Crystal record: Hf4Al2CB (P-3m1)

This crystal was derived from Hf4Al2CN (P-3m1; itself a constructed crystal) by replacing N by B.

Structure relaxed by r2SCAN in our DFT code. Relaxed separately: PBEsol (our DFT code).

Computing times, on virtual CPUs of a shared AMD EPYC server
Method | k-points | One run
r2SCAN (our DFT code) | 14×14×3 | 66 s on 1 CPU
PBEsol (our DFT code) | 14×14×3 | 50 s on 1 CPU
r2SCAN+rVV10 (VASP) | 14×14×3 | not given
MS-PBEl (VASP) | 14×14×3 | not given
HSE06 (our DFT code) | 11×11×3 | 32 s on 8 CPUs
HISS+SOC (our DFT code) | 11×11×3 | 2.8 min on 16 CPUs
One run is the wall time to compute the 8-atom cell from scratch, at fixed geometry with those k-points, plus any analysis of its bands, orbitals and charges, which differs between methods.

The formation energy's elemental references include diamond-cubic C. The resistivity is only the part that phonons cause in a perfect, ordered crystal, by the Boltzmann equation with harmonic phonons and no thermal expansion. In tests, half of 74 compounds measured 1.1 to 2 times r2SCAN's value, or 1.2 to 2.1 times PBEsol's, in part from their defects. A quarter measured more, carbides often several times as much, and a few about a third less than was computed. Spin-orbit coupling is left out, and can matter with Hf: in tests with Ta, W, Re, Ir and Pt, leaving it out put the resistivity 4 to 36% low. The mean over directions is the inverse of the mean conductivity, and is near a polycrystal's value.

{"space_group": "P-3m1 (No. 164)", "abc_angstrom": [3.309, 3.309, 14.506], "angles": [90, 90, 120], "sites": [["C", "1a", 0, 0, 0], ["B", "1b", 0, 0, 0.5], ["Al", "2d", 0.6667, 0.3333, 0.2465], ["Hf", "2d", 0.3333, 0.6667, 0.0857], ["Hf", "2d", 0.3333, 0.6667, 0.4101]]}

Property | Method and value
Formation energy (eV/atom) | r2SCAN gives −0.599, PBEsol gives −0.544
Volume per atom (Å³) | r2SCAN gives 17.19, PBEsol gives 16.87
Resistivity from phonons at 300 K (mean over directions), in μΩ cm | r2SCAN gives 39.5, PBEsol gives 37.8
Bulk modulus (GPa) | PBEsol gives 126

It has no band gap in r2SCAN, and the states at the Fermi level are mainly Hf d. It has none in HSE06 or HISS+SOC either.

At 0 K, r2SCAN finds no imaginary vibration in a supercell of 400 atoms.